Relaxed structures from a DFT study of Zn on Ga's site at the As core of the 90° Shockley partial in GaAs (F-43m)

They can include metastable forms and reference structures, such as a clean host or a free molecule. Learned potentials proposed many of the starting structures, and made any amorphous part.

The defect in the dipole's cell (As288Ga287Zn, charge -2, net moment 1 μB), relaxed in r2SCAN:
576
Lattice="19.6274 -19.6999 0.0151 21.968 19.6999 -0.0305 0 0 16.0337" pbc="T T T"
As 20.435 -16.826 0.025
Ga 22.723 -15.996 0.019
As 15.676 -13.535 0.018
As 22.625 -13.539 0.011
Ga 17.996 -12.714 0.017
As 17.966 -10.253 0.011
As 10.981 -10.248 0.024
Ga 20.285 -9.436 0.006
As 20.32 -6.979 0.004
Ga 22.637 -6.153 -0.002
Ga 29.505 -6.183 0.007
Ga 8.594 -6.116 0.02
Ga 15.7 -6.14 0.001
As 8.502 -3.659 0.021
As 29.55 -3.732 -0.007
Ga 3.812 -2.869 0.025
Ga 18.187 -2.869 -0.002
As 18.529 -0.425 -0.002
As 35.441 2.822 0.014
As 21.148 2.867 -0.008
Ga 16.645 3.75 -0.005
Ga 23.489 3.696 -0.013
Ga 37.75 3.704 0.001
As 30.61 6.109 0.022
As 16.713 6.186 -0.001
As 23.588 6.156 -0.006
Ga 19.008 6.991 -0.006
Ga 25.92 6.972 -0.002
Ga 32.937 6.961 0.002
As 19.023 9.439 -0.001
As 25.947 9.436 -0.002
Ga 14.43 10.21 0.016
Ga 21.322 10.261 -0.006
Ga 28.273 10.259 0.008
As 21.281 12.715 -0.004
As 28.245 12.725 -0.004
Ga 16.685 13.471 -0.011
Ga 23.583 13.54 -0.006
As 23.476 15.995 -0.008
Ga 18.846 16.8 -0.011
As 3.468 -0.416 0.097
Ga 1.134 0.416 0.053
Ga 7.91 0.397 0.062
Ga 30.56 3.619 0.064
As 14.401 12.646 0.053
Ga 31.863 -3.011 0.181
Ga 13.888 0.617 0.268
As 32.423 -0.624 0.677
Ga 11.645 0.608 1.303
As 34.7 -0.613 1.761
Ga 12.176 -6.05 1.946
As 12.239 -3.568 1.854
As 28.748 -0.462 1.891
Ga 24.336 0.404 1.893
As 10.971 2.93 1.895
Ga 8.704 7.011 1.943
As 16.979 -16.82 2.026
Ga 19.282 -15.989 2.027
As 19.167 -13.535 2.018
As 26.046 -13.507 1.989
Ga 14.463 -12.751 2.022
Ga 21.473 -12.716 2.013
As 14.462 -10.265 2.013
As 21.438 -10.261 2.007
As 28.305 -10.259 1.984
Ga 30.615 -9.505 1.993
Ga 9.816 -9.389 2.032
Ga 16.796 -9.436 2.017
Ga 23.74 -9.431 2.005
As 30.601 -7.082 1.995
As 16.836 -6.967 2.02
As 23.769 -6.981 2
As 9.827 -6.896 2.02
Ga 19.173 -6.154 2.01
Ga 26.074 -6.161 1.992
As 5.026 -3.672 2.035
As 19.301 -3.694 2.013
As 26.168 -3.712 1.978
Ga 35.096 -3.029 2.006
Ga 21.639 -2.858 1.992
Ga 28.474 -2.897 2.003
Ga 14.682 -2.809 1.979
As 21.967 -0.412 1.982
Ga 17.499 0.41 2.029
Ga 39.268 0.424 1.998
As 4.24 2.87 2.008
As 17.72 2.868 2
As 24.654 2.86 1.975
Ga 34.132 3.557 2.01
Ga 20.026 3.695 1.998
Ga 27.038 3.664 1.958
Ga 6.493 3.753 1.964
Ga 13.215 3.819 1.966
As 27.09 6.14 1.999
As 34.096 6.067 1.998
As 13.272 6.236 1.996
As 20.131 6.153 1.999
Ga 29.437 6.943 2.029
Ga 15.577 6.985 2.004
Ga 22.443 6.981 1.998
As 15.581 9.419 2.017
As 22.473 9.441 2.001
As 29.463 9.433 2.012
Ga 17.87 10.245 2.005
Ga 24.788 10.269 2.002
As 17.826 12.691 2.008
As 24.761 12.73 2.001
Ga 20.112 13.524 2
Ga 27.079 13.567 2.005
As 20 15.976 1.995
Ga 22.28 16.815 1.992
As 21.96 19.272 2.002
Ga 32.887 -6.301 2.099
Ga 7.346 -2.793 2.07
As 15.209 -0.4 2.059
Ga 4.66 0.422 2.081
As 31.692 2.755 2.108
As 32.847 -3.876 2.206
As 7.041 -0.339 2.211
Ga 30.987 0.366 2.391
As 11.755 -0.361 3.634
Ga 11.191 -2.75 3.915
As 38.068 -0.432 3.939
Ga 27.664 0.372 3.873
Ga 35.674 0.401 3.926
Ga 9.86 3.8 3.925
As 9.847 6.23 3.939
As 20.437 -16.827 4.03
Ga 22.728 -15.998 4.028
As 15.67 -13.548 4.022
As 22.616 -13.547 4.018
Ga 17.992 -12.724 4.02
Ga 24.907 -12.724 4.008
As 10.979 -10.265 4.029
As 17.967 -10.263 4.016
As 24.862 -10.279 4.006
Ga 27.158 -9.478 3.993
Ga 13.3 -9.391 4.009
Ga 20.286 -9.443 4.011
As 20.324 -6.986 4.008
As 27.153 -7.048 3.996
As 13.321 -6.9 3.986
Ga 29.464 -6.336 4.002
Ga 22.637 -6.153 4
Ga 15.677 -6.111 4.022
Ga 8.672 -6.003 4.032
As 29.451 -3.929 3.98
As 36.217 -3.759 4.041
As 22.756 -3.7 3.993
As 15.775 -3.644 4.03
As 8.7 -3.495 4.036
Ga 3.782 -2.879 4.026
Ga 18.158 -2.85 4.015
Ga 25.074 -2.874 3.977
As 3.443 -0.423 4.027
As 25.345 -0.423 3.956
Ga 1.121 0.416 4.014
Ga 14.054 0.395 4.046
Ga 20.87 0.416 4.014
As 28.147 2.814 4.006
As 14.288 2.869 3.955
As 21.161 2.869 3.997
As 35.405 2.85 4.001
As 7.576 2.996 3.993
Ga 16.584 3.683 3.998
Ga 23.502 3.69 3.979
Ga 37.741 3.69 3.99
As 16.683 6.138 4.007
As 23.601 6.157 3.996
Ga 32.936 6.937 4.01
Ga 12.138 7.016 3.998
Ga 18.984 6.963 4.003
Ga 25.932 6.985 3.997
As 12.128 9.44 4.001
As 19.009 9.417 4.007
As 25.97 9.457 4.002
Ga 14.438 10.195 4.029
Ga 21.309 10.249 4.005
Ga 28.302 10.298 4.01
As 21.268 12.705 4.005
As 28.306 12.784 4.003
Ga 16.679 13.492 4.019
Ga 23.569 13.531 4.001
As 23.453 15.985 3.997
Ga 18.837 16.816 3.992
As 18.519 -0.408 4.074
Ga 30.563 3.6 4.106
As 30.593 6.093 4.06
As 14.417 12.62 4.065
Ga 31.662 -3.05 4.209
Ga 8.076 0.608 4.296
As 31.144 -0.646 4.686
Ga 10.313 0.6 5.331
As 28.859 -0.636 5.747
As 10.944 2.923 5.907
As 16.951 -16.828 6.03
Ga 19.262 -16.003 6.03
As 19.155 -13.546 6.028
As 26.043 -13.508 6.026
Ga 14.501 -12.71 6.027
Ga 21.463 -12.727 6.023
As 21.426 -10.271 6.019
As 28.305 -10.265 5.997
As 14.481 -10.239 6.01
Ga 30.609 -9.488 6.022
Ga 9.816 -9.399 6.034
Ga 16.811 -9.427 6.018
Ga 23.728 -9.446 6.008
As 30.597 -7.065 6.029
As 16.851 -6.967 6.011
As 23.749 -6.997 6.007
As 9.826 -6.905 6.032
Ga 19.185 -6.154 6.011
Ga 26.055 -6.204 6.002
Ga 12.172 -6.054 6.01
As 26.116 -3.76 5.994
As 4.999 -3.701 6.021
As 19.314 -3.699 6.005
As 12.227 -3.566 6.007
Ga 28.419 -3.038 5.966
Ga 21.653 -2.866 6.001
Ga 35.052 -2.922 6.031
Ga 7.305 -2.813 6.018
As 34.748 -0.464 5.979
As 21.984 -0.42 6.01
Ga 24.309 0.427 5.982
Ga 39.229 0.412 5.963
As 4.233 2.874 6.02
As 17.699 2.864 6.008
As 24.626 2.875 6
Ga 13.235 3.714 5.968
Ga 20.02 3.684 5.998
Ga 26.989 3.685 5.986
Ga 34.225 3.675 6.046
Ga 6.497 3.753 6.022
As 20.126 6.145 6.005
As 34.149 6.144 6.015
As 13.259 6.162 5.987
As 27.08 6.152 6.008
Ga 8.708 6.999 5.96
Ga 15.557 6.961 6.012
Ga 22.44 6.969 5.999
Ga 29.424 6.963 6.042
As 15.573 9.402 6.032
As 22.47 9.43 6.005
As 29.456 9.445 6.021
Ga 17.865 10.232 6.011
Ga 24.785 10.255 6.005
As 17.828 12.679 6.016
As 24.749 12.714 6.003
Ga 20.108 13.532 6.006
Ga 27.065 13.544 6
As 19.997 15.989 6
Ga 22.279 16.826 5.999
As 21.965 19.284 5.983
Ga 32.891 -6.289 6.077
As 32.848 -3.866 6.144
Ga 14.639 -2.782 6.057
As 6.752 -0.403 6.098
Ga 4.472 0.411 6.062
Ga 17.324 0.418 6.069
As 31.895 2.825 6.12
As 14.929 -0.332 6.197
Ga 32.465 0.426 6.404
As 10.2 -0.389 7.638
Ga 10.813 -2.777 7.915
As 25.501 -0.425 7.928
Ga 27.904 0.4 7.875
Ga 9.874 3.771 7.926
As 20.427 -16.829 8.036
Ga 22.717 -16.002 8.033
As 15.674 -13.539 8.036
As 22.619 -13.545 8.027
Ga 17.993 -12.716 8.035
Ga 24.9 -12.686 8.017
As 10.979 -10.259 8.042
As 17.965 -10.254 8.028
As 24.869 -10.246 8.015
Ga 27.172 -9.45 8.001
Ga 13.31 -9.42 8.019
Ga 20.285 -9.437 8.024
As 20.321 -6.978 8.022
As 27.18 -7.011 8.009
As 13.352 -6.945 7.993
Ga 22.639 -6.153 8.016
Ga 29.482 -6.231 8.026
Ga 8.594 -6.118 8.037
Ga 15.701 -6.141 8.018
As 29.513 -3.795 8.009
As 36.204 -3.764 8.024
As 8.502 -3.661 8.038
As 15.83 -3.685 8.011
As 22.761 -3.694 8.012
Ga 3.807 -2.867 8.037
Ga 18.191 -2.869 8.015
Ga 25.085 -2.866 8.001
As 18.534 -0.425 8.014
As 38.196 -0.435 7.996
Ga 1.109 0.412 8.048
Ga 20.859 0.417 7.997
Ga 35.865 0.351 8.004
As 28.188 2.846 7.973
As 35.435 2.812 8.031
As 7.63 2.877 8.002
As 21.147 2.868 8.008
As 14.362 3 8.006
Ga 23.483 3.698 8.005
Ga 37.739 3.698 8.019
Ga 16.646 3.751 8.013
As 30.601 6.097 8.042
As 9.841 6.204 7.96
As 16.712 6.186 8.018
As 23.586 6.156 8.011
Ga 32.939 6.946 8.025
Ga 12.14 6.98 7.989
Ga 19.007 6.992 8.011
Ga 25.919 6.967 8.016
As 12.134 9.408 7.998
As 19.022 9.44 8.016
As 25.948 9.432 8.015
Ga 14.429 10.212 8.035
Ga 21.32 10.263 8.009
Ga 28.273 10.256 8.027
As 21.278 12.718 8.009
As 28.245 12.722 8.013
Ga 16.672 13.494 8.013
Ga 23.579 13.544 8.007
As 23.471 15.998 8.001
Ga 18.832 16.806 8.006
As 3.452 -0.416 8.101
Ga 7.91 0.396 8.077
Ga 30.594 3.604 8.087
As 14.397 12.648 8.074
Ga 31.797 -3.018 8.172
Ga 13.886 0.618 8.284
As 32.276 -0.667 8.567
Ga 11.644 0.609 9.319
As 12.238 -3.569 9.87
As 34.67 -0.52 9.93
As 10.971 2.931 9.912
As 16.975 -16.824 10.043
Ga 19.276 -15.993 10.042
As 19.167 -13.538 10.035
As 26.046 -13.508 10.006
Ga 14.464 -12.753 10.042
Ga 21.471 -12.719 10.03
As 14.463 -10.267 10.031
As 21.436 -10.264 10.025
As 28.306 -10.259 10.001
Ga 30.618 -9.505 10.012
Ga 9.816 -9.394 10.05
Ga 16.797 -9.436 10.034
Ga 23.737 -9.435 10.023
As 30.608 -7.083 10.014
As 16.838 -6.967 10.037
As 23.763 -6.985 10.02
As 9.826 -6.899 10.036
Ga 19.175 -6.153 10.028
Ga 26.068 -6.176 10.013
Ga 12.175 -6.052 9.962
As 5.023 -3.67 10.048
As 19.304 -3.693 10.031
As 26.155 -3.723 10.011
Ga 21.645 -2.859 10.016
Ga 28.462 -2.939 10.014
Ga 35.1 -2.918 10.037
Ga 14.682 -2.81 9.994
As 28.745 -0.482 9.957
As 21.974 -0.412 9.999
Ga 17.498 0.409 10.043
Ga 24.34 0.416 9.953
Ga 39.279 0.418 10.008
As 4.237 2.87 10.022
As 17.72 2.867 10.017
As 24.643 2.866 10
Ga 34.161 3.544 10.043
Ga 20.026 3.696 10.017
Ga 27.023 3.653 10.014
Ga 6.491 3.752 9.98
Ga 13.214 3.82 9.984
As 27.091 6.13 10.014
As 34.1 6.058 10.022
As 13.272 6.238 10.015
As 20.13 6.153 10.015
Ga 8.704 7.011 9.96
Ga 15.576 6.988 10.022
Ga 22.441 6.982 10.017
As 15.58 9.422 10.035
As 22.473 9.442 10.016
As 29.462 9.426 10.031
Ga 17.869 10.249 10.021
Ga 24.787 10.271 10.016
As 17.826 12.695 10.02
As 24.758 12.732 10.014
Ga 20.112 13.527 10.014
Ga 27.077 13.568 10.02
As 20.001 15.977 10.006
Ga 22.279 16.815 10.004
As 21.969 19.272 10.01
Ga 32.886 -6.265 10.112
Ga 7.344 -2.793 10.084
As 15.208 -0.401 10.073
Ga 4.651 0.422 10.088
As 31.711 2.744 10.13
Ga 29.44 6.933 10.055
As 32.859 -3.841 10.193
As 7.035 -0.339 10.223
Ga 31.02 0.351 10.362
As 11.754 -0.362 11.649
Ga 11.19 -2.75 11.931
Ga 27.659 0.367 11.947
Ga 35.826 0.396 11.908
Ga 9.859 3.802 11.942
As 20.436 -16.827 12.045
Ga 22.727 -15.998 12.044
As 15.681 -13.542 12.041
As 22.618 -13.547 12.034
Ga 17.998 -12.718 12.038
Ga 24.908 -12.723 12.025
As 10.979 -10.267 12.047
As 17.971 -10.259 12.033
As 24.864 -10.277 12.023
Ga 27.16 -9.475 12.01
Ga 13.3 -9.392 12.026
Ga 20.289 -9.44 12.03
As 20.325 -6.984 12.027
As 27.157 -7.045 12.016
As 13.32 -6.901 12.002
Ga 29.468 -6.329 12.014
Ga 22.639 -6.152 12.023
Ga 15.677 -6.111 12.038
Ga 8.671 -6.002 12.046
As 29.463 -3.922 11.999
As 36.233 -3.752 12.037
As 22.757 -3.7 12.018
As 15.774 -3.644 12.045
Ga 3.782 -2.879 12.041
Ga 18.157 -2.851 12.031
Ga 25.075 -2.875 12.017
As 3.449 -0.423 12.042
As 25.342 -0.425 12.002
As 38.185 -0.429 12.008
Ga 1.13 0.417 12.025
Ga 20.866 0.417 12.033
As 28.147 2.81 12.041
As 35.433 2.842 12.037
As 14.287 2.868 11.971
As 21.16 2.869 12.016
As 7.575 2.997 12.009
Ga 16.584 3.683 12.015
Ga 23.501 3.691 12.017
Ga 37.748 3.698 12.012
As 16.683 6.138 12.023
As 9.848 6.233 11.957
As 23.601 6.158 12.014
Ga 32.937 6.934 12.029
Ga 12.139 7.019 12.017
Ga 18.984 6.962 12.019
Ga 25.931 6.987 12.013
As 12.13 9.445 12.021
As 19.01 9.416 12.019
As 25.969 9.459 12.014
Ga 14.438 10.209 12.045
Ga 21.309 10.25 12.02
Ga 28.301 10.299 12.025
As 21.269 12.705 12.018
As 28.305 12.785 12.018
Ga 16.684 13.503 12.03
Ga 23.57 13.532 12.016
As 23.454 15.986 12.011
Ga 18.859 16.818 12.014
As 8.698 -3.494 12.051
As 18.516 -0.408 12.087
Ga 14.054 0.394 12.061
Ga 30.572 3.578 12.13
As 30.598 6.079 12.083
As 14.418 12.637 12.076
Ga 31.681 -3.045 12.201
Ga 8.072 0.608 12.309
As 31.178 -0.648 12.695
Ga 10.31 0.599 13.345
As 28.929 -0.593 13.78
As 34.827 -0.464 13.945
As 10.943 2.922 13.922
As 19.163 -13.54 14.046
As 26.045 -13.504 14.043
Ga 14.503 -12.707 14.041
Ga 21.469 -12.722 14.041
As 21.433 -10.266 14.036
As 28.309 -10.258 14.014
As 14.481 -10.237 14.027
Ga 30.611 -9.475 14.04
Ga 9.816 -9.394 14.049
Ga 16.812 -9.426 14.035
Ga 23.735 -9.438 14.025
As 16.85 -6.966 14.028
As 23.76 -6.989 14.027
As 30.604 -7.048 14.045
As 9.826 -6.901 14.048
Ga 19.183 -6.154 14.029
Ga 26.067 -6.185 14.021
Ga 12.172 -6.052 14.026
As 4.998 -3.7 14.038
As 19.31 -3.7 14.023
As 26.142 -3.743 14.024
As 12.226 -3.565 14.023
Ga 28.442 -2.976 13.969
Ga 21.646 -2.865 14.024
Ga 35.083 -2.926 14.028
Ga 7.304 -2.812 14.035
As 21.97 -0.42 14.025
Ga 24.296 0.416 14.037
Ga 39.314 0.422 13.998
As 4.233 2.876 14.037
As 17.699 2.863 14.024
As 24.636 2.869 14.023
Ga 13.234 3.713 13.985
Ga 20.02 3.683 14.018
Ga 27.004 3.698 14.035
Ga 6.498 3.755 14.039
As 20.126 6.145 14.022
As 34.152 6.148 14.035
As 13.259 6.162 14.004
As 27.078 6.164 14.02
Ga 8.71 7.004 13.978
Ga 15.557 6.962 14.028
Ga 22.441 6.971 14.019
As 15.574 9.404 14.045
As 22.47 9.431 14.022
As 29.457 9.448 14.036
Ga 17.868 10.228 14.024
Ga 24.785 10.255 14.021
As 17.836 12.673 14.022
As 24.75 12.715 14.019
Ga 20.117 13.526 14.025
Ga 27.065 13.546 14.016
As 20.012 15.98 14.02
Ga 22.292 16.822 14.021
As 22.023 19.284 14.021
As 16.966 -16.825 14.053
Ga 19.271 -15.997 14.051
Ga 32.9 -6.274 14.093
Ga 14.638 -2.781 14.073
As 6.752 -0.402 14.115
Ga 4.472 0.412 14.081
Ga 17.323 0.418 14.085
Ga 34.234 3.679 14.054
Ga 29.425 6.965 14.058
As 32.868 -3.845 14.155
As 14.928 -0.332 14.212
As 31.908 2.812 14.154
Ga 32.569 0.419 14.403
As 10.2 -0.388 15.654
Ga 10.813 -2.775 15.932
As 25.516 -0.434 15.944
Zn 27.885 0.431 15.871
Ga 35.927 0.38 15.925
Ga 9.874 3.771 15.942
Ga 24.906 -12.677 16.034
As 24.879 -10.235 16.031
Ga 13.312 -9.415 16.035
Ga 27.183 -9.431 16.017
As 27.202 -6.986 16.026
As 13.352 -6.942 16.01
As 36.224 -3.789 16.021
As 15.827 -3.684 16.028
As 22.758 -3.7 16.027
Ga 25.069 -2.839 16.014
As 38.234 -0.435 16.008
Ga 20.852 0.417 16.015
As 28.199 2.842 15.987
As 7.63 2.878 16.019
As 14.362 2.999 16.022
As 9.842 6.204 15.976
Ga 12.14 6.981 16.005
As 12.134 9.41 16.013
